Relaxed surfaces of MgCu2GeSe4 (I-42m)

Miller indices refer to the conventional cell with roughly a = 5.7 Å, c = 11.1 Å. A slab's termination, or an adsorbate's site, needn't be the most stable one. Unless it was free, the lattice is the bulk crystal's, which may come from another functional.

A (001) slab (4 Cu, 2 Ge, 2 Mg and 8 Se atoms), relaxed in r2SCAN:
16
Lattice="5.7196 0 0 0 5.7196 0 0 0 25.38" pbc="T T F"
Cu 0 2.86 8.288
Se 1.681 1.394 8.424
Se 4.039 4.325 8.424
Mg 0 0 9.886
Ge 2.86 2.86 9.926
Se 4.222 1.525 11.392
Se 1.497 4.195 11.392
Cu 2.86 0 12.659
Cu 0 2.86 12.721
Se 1.362 1.335 13.988
Se 4.357 4.384 13.988
Ge 0 0 15.454
Mg 2.86 2.86 15.494
Se 4.541 1.466 16.956
Se 1.179 4.254 16.956
Cu 2.86 0 17.092

A (001) slab with Cu2Se4 beyond the crystal's formula (10 Cu, 4 Ge, 4 Mg and 20 Se atoms), relaxed in r2SCAN:
38
Lattice="5.7196 0 0 0 11.4392 0 0 0 27.9852" pbc="T T F"
Se 0.92 0.794 7.236
Se 4.807 10.631 7.237
Cu 2.863 11.432 8.398
Cu 0.472 2.342 8.878
Cu 5.25 9.091 8.888
Se 1.574 4.221 9.696
Se 4.14 7.218 9.708
Se 4.141 1.538 9.783
Se 1.583 9.895 9.791
Mg 0.002 5.721 11.127
Ge 2.828 2.918 11.235
Mg 0 11.436 11.198
Ge 2.892 8.521 11.254
Se 1.504 1.522 12.687
Se 4.212 4.249 12.673
Se 1.497 7.194 12.688
Se 4.227 9.913 12.702
Cu 2.876 0.014 13.974
Cu 5.704 2.874 13.968
Cu 2.844 5.705 14.018
Cu 0.016 8.566 14.012
Se 4.357 1.385 15.298
Se 1.352 4.33 15.312
Se 4.364 7.058 15.299
Se 1.367 10.105 15.284
Ge 0.032 0.058 16.731
Ge 5.688 5.662 16.75
Mg 2.86 8.582 16.787
Mg 2.862 2.859 16.858
Se 1.282 7.042 18.202
Se 4.442 10.124 18.194
Se 1.28 1.361 18.277
Se 4.434 4.358 18.289
Cu 3.331 6.237 19.107
Cu 2.39 10.927 19.097
Cu 0.003 8.587 19.587
Se 3.78 7.785 20.75
Se 1.947 9.388 20.749

A (001) slab with GeMgSe4 beyond the crystal's formula (6 Cu, 4 Ge, 4 Mg and 16 Se atoms), relaxed in r2SCAN:
30
Lattice="5.7196 0 0 0 11.4392 0 0 0 25.38" pbc="T T F"
Cu 2.862 11.437 8.331
Se 4.325 1.694 8.448
Se 1.568 4.226 8.451
Se 4.161 7.224 8.454
Se 1.397 9.744 8.454
Mg 0.005 5.723 9.838
Ge 2.845 2.946 9.869
Ge 2.878 8.494 9.875
Mg 5.714 11.436 9.874
Se 1.535 1.519 11.367
Se 4.225 4.224 11.406
Se 1.502 7.221 11.418
Se 4.184 9.913 11.382
Cu 0.013 2.851 12.677
Cu 2.873 5.729 12.703
Cu 5.711 8.588 12.692
Cu 2.851 11.431 12.688
Se 4.362 1.359 13.962
Se 1.365 4.356 13.974
Se 4.395 7.061 14.013
Se 1.324 10.106 13.998
Ge 0.018 0.086 15.505
Mg 2.865 2.856 15.542
Ge 5.705 5.633 15.511
Mg 2.854 8.582 15.506
Se 1.301 1.355 16.926
Se 4.428 4.353 16.93
Se 1.465 6.886 16.932
Se 4.256 10.275 16.926
Cu 0.002 8.582 17.049

A (001) slab with Cu2Ge2Se4 beyond the crystal's formula (10 Cu, 6 Ge, 4 Mg and 20 Se atoms, net moment 1 μB), relaxed in r2SCAN:
40
Lattice="5.7196 0 0 0 11.4392 0 0 0 30.9101" pbc="T T F"
Ge 5.201 1.084 8.06
Se 4.552 10.212 8.457
Se 1.779 1.363 8.552
Cu 2.992 11.219 9.874
Cu 0.379 2.321 10.179
Cu 5.301 9.071 10.318
Se 1.575 4.185 11.158
Se 4.148 7.213 11.168
Se 4.217 1.459 11.289
Se 1.541 9.944 11.271
Mg 0.026 5.714 12.583
Ge 2.863 2.917 12.679
Ge 2.895 8.524 12.691
Mg 0.04 11.429 12.773
Se 4.237 4.246 14.13
Se 1.519 7.189 14.139
Se 1.562 1.543 14.17
Se 4.215 9.895 14.18
Cu 0.006 2.88 15.436
Cu 2.907 0.018 15.46
Cu 2.866 5.699 15.474
Cu 0.047 8.562 15.45
Se 4.422 7.037 16.74
Se 1.356 10.124 16.73
Se 4.378 1.391 16.771
Se 1.377 4.333 16.78
Mg 2.899 8.59 18.137
Ge 0.035 0.056 18.219
Ge 0.003 5.662 18.231
Mg 2.886 2.866 18.327
Se 1.357 7.121 19.621
Se 4.401 10.075 19.639
Se 1.288 1.367 19.742
Se 4.435 4.394 19.752
Cu 2.441 10.948 20.592
Cu 3.239 6.258 20.732
Cu 0.132 8.8 21.036
Se 4.639 7.216 22.358
Se 1.692 9.807 22.453
Ge 2.341 7.495 22.85
